Relaxed point defects in NiSnB2O6 (R-3)

Each is one defect in a periodic cell, named by the atoms that it adds and removes. Nearby atoms may have rearranged, and its site needn't be the most stable one. Unless it was free, the lattice is the bulk crystal's, which may come from another functional.

One O vacancy (B28Ni14O83Sn14), relaxed in r2SCAN:
139
Lattice="7.0516 -1.3571 9.858 4.701 5.4283 -9.858 0 0 29.574" pbc="T T T"
O 4.014 4.224 -6.176
O 3.039 2.876 -3.677
O 5.686 4.072 -3.679
B 7.062 4.071 -3.698
O 8.72 3.913 -1.251
B 4.703 2.721 -1.226
O 6.08 2.714 -1.238
O 4.017 3.912 -1.236
Ni 7.042 4.066 -0.001
O 7.733 2.546 1.246
O 5.372 4.233 1.247
O 10.065 4.223 1.233
B 2.268 1.402 1.297
O 3.011 2.568 1.269
Sn 4.673 2.712 2.47
Sn 9.402 2.713 2.465
O 1.372 -0.012 3.717
O 4.028 1.169 3.692
O 6.342 2.871 3.687
O 8.414 4.045 3.695
O 3.701 4.074 3.693
B 7.04 4.056 3.695
B 11.747 4.071 3.703
Ni 2.344 1.362 4.923
Ni 7.054 1.355 4.927
O 3.049 -0.166 6.163
O 5.386 1.523 6.161
O 3.324 2.723 6.175
B 4.7 2.717 6.163
O 8.028 2.714 6.175
B 9.403 2.71 6.173
O 5.391 3.907 6.171
O 10.094 3.899 6.182
Sn 0.004 0 7.395
Sn 4.708 0.001 7.384
Sn 7.05 4.074 7.394
O 1.657 0.171 8.615
O 6.372 0.165 8.592
B 2.348 1.36 8.615
O 3.721 1.358 8.594
B 7.046 1.362 8.628
O 8.423 1.365 8.635
O 6.358 2.553 8.604
O 8.71 4.248 8.614
O 4.011 4.251 8.623
Ni 4.692 2.71 9.839
Ni 7.051 -1.318 9.902
Ni 9.393 2.719 9.876
B 4.677 -0.012 11.042
O 5.358 1.164 10.972
O 3.295 -0.019 11.089
O 3.031 2.877 11.117
O 7.746 2.907 11.08
O 5.695 4.083 11.079
B 7.075 4.094 11.059
O 10.367 4.082 11.103
B 11.742 4.069 11.092
O 7.953 0.076 11.194
Sn 2.336 1.334 12.306
Sn 6.867 1.52 12.436
B 4.808 2.574 13.391
O 1.659 -0.173 13.547
O 4.047 1.455 13.505
O 4.245 3.801 13.504
O 6.344 -0.186 13.582
O 8.677 1.535 13.585
B 9.373 2.709 13.572
O 8.684 3.913 13.561
Ni 4.705 -0.036 14.791
Ni 11.75 4.07 14.789
Ni 7.094 4.135 14.862
O 3.04 0.163 16.026
O 7.739 0.182 16.047
B 2.356 1.356 16.016
O 5.682 1.399 15.97
B 7.058 1.372 16.014
O 3.055 2.544 16.009
O 7.745 2.57 16.03
O 5.415 4.247 16.028
O 10.09 4.244 16.038
Sn 4.706 2.725 17.245
Sn 9.408 2.72 17.264
O 1.376 0.01 18.469
B 4.7 0.008 18.471
O 6.076 0.011 18.458
O 4.018 1.204 18.458
O 8.717 1.2 18.48
O 6.363 2.888 18.469
O 3.738 4.083 18.467
B 7.049 4.082 18.492
O 8.426 4.078 18.486
Ni 2.357 1.372 19.709
Ni 7.048 1.366 19.716
O 7.731 -0.168 20.95
O 3.047 -0.133 20.951
O 5.389 1.529 20.961
O 3.325 2.719 20.956
B 4.701 2.722 20.952
O 8.023 2.727 20.963
B 9.397 2.714 20.966
O 5.389 3.912 20.962
O 10.094 3.902 20.98
Sn 0.032 -0.003 22.163
Sn 4.703 0.004 22.184
Sn 7.046 4.087 22.189
O 1.683 0.152 23.417
O 6.372 0.168 23.402
O 8.449 1.346 23.402
B 2.364 1.353 23.42
O 3.739 1.355 23.416
B 7.067 1.358 23.411
O 6.383 2.549 23.408
O 8.735 4.21 23.402
Ni 4.711 2.72 24.648
Ni 9.433 2.692 24.642
B 0.017 0.009 25.877
O 3.339 0.027 25.914
B 4.717 0.014 25.898
O 8.033 0.007 25.887
O 5.406 1.201 25.895
O 7.752 2.878 25.88
O 10.395 4.066 25.87
Sn 2.346 1.375 27.14
Sn 7.064 1.364 27.116
B 7.052 -1.343 28.343
O 1.662 -0.154 28.347
O 6.364 -0.152 28.34
O 4.012 1.531 28.348
O 8.725 1.533 28.328
B 9.415 2.725 28.335
Ni 4.677 0.014 29.598
O 2.974 0.201 30.84
O 7.738 0.169 30.812
O 5.666 1.357 30.826
B 7.042 1.359 30.814
B 4.717 -0.022 33.269
O 6.096 -0.036 33.264
O 8.719 1.18 33.259
O 7.755 -0.159 35.745
